Relaxed point defects in Ti3NbN4 (Pm-3m)

Each is one defect in a periodic cell, named by the atoms that it adds and removes. Nearby atoms may have rearranged, and its site needn't be the most stable one. Unless it was free, the lattice is the bulk crystal's, which may come from another functional.

One N vacancy (N35Nb9Ti27), relaxed in r2SCAN:
71
Lattice="0 -4.2852 -8.5703 -8.5703 0 4.2852 -4.2852 8.5703 0" pbc="T T T"
N -4.288 -4.283 -6.423
Ti -4.286 -2.141 -6.429
N -2.144 -2.144 -6.427
Ti -6.425 -0.004 -6.421
N -4.285 0 -6.428
Ti -2.146 0.004 -6.434
N -6.426 2.144 -6.428
Ti -4.284 2.141 -6.426
Ti -6.428 4.285 -6.428
N -4.283 4.283 -6.432
Ti -2.161 -2.159 -4.278
N -8.558 -2.14 -4.286
Ti -6.43 -2.102 -4.282
N -4.298 -2.149 -4.286
N -0.009 -2.142 -4.286
Nb -8.57 0 -4.285
N -6.427 0.015 -4.288
Nb -4.285 -0.014 -4.278
N -2.139 -0.006 -4.287
Ti -10.711 2.102 -4.289
N -8.583 2.14 -4.284
N -4.3 2.139 -4.287
Ti -2.153 2.138 -4.286
Ti -6.454 2.17 -4.28
Nb -12.793 4.289 -4.282
Nb -8.633 4.281 -4.288
N -6.448 4.288 -4.285
Nb -4.258 4.283 -4.307
Ti -6.419 -0.009 -2.159
N -8.588 4.289 -2.152
N -4.294 4.284 -2.156
Ti -8.576 -2.145 -2.146
N -6.425 -2.137 -2.137
Ti -4.274 -2.136 -2.145
N -8.568 -0.001 -2.134
N -4.277 0.001 -2.129
Ti -2.126 0.001 -2.141
N -10.716 2.138 -2.138
Ti -8.579 2.143 -2.144
N -6.437 2.142 -2.142
Ti -4.285 2.143 -2.143
N -2.134 2.143 -2.143
Ti -10.722 4.287 -2.1
Ti -6.444 4.284 -2.144
N -6.428 6.428 -2.143
Ti -4.296 6.421 -2.14
Nb -8.566 0.006 0.021
N -6.435 0.002 -0.01
Nb -4.313 0.002 0.022
N -2.122 -0.003 0
N -8.57 2.143 0
Ti -6.417 2.147 0.001
N -4.27 2.146 0.002
Ti -2.116 2.116 -0.005
N -10.706 4.283 0.01
Nb -8.575 4.279 -0.021
N -6.432 4.291 0.002
Nb -4.286 4.299 -0.007
N -2.143 4.271 0.003
Ti -10.713 6.428 0
N -8.562 6.427 0.001
Ti -6.409 6.444 -0.007
N -4.273 6.435 0.001
Ti -6.418 -0.002 2.1
Ti -8.562 2.142 2.144
N -6.425 2.147 2.138
N -8.572 4.287 2.134
N -10.715 6.422 2.137
Ti -8.565 6.43 2.146
N -8.553 -0.004 2.152
Ti -10.722 4.294 2.159
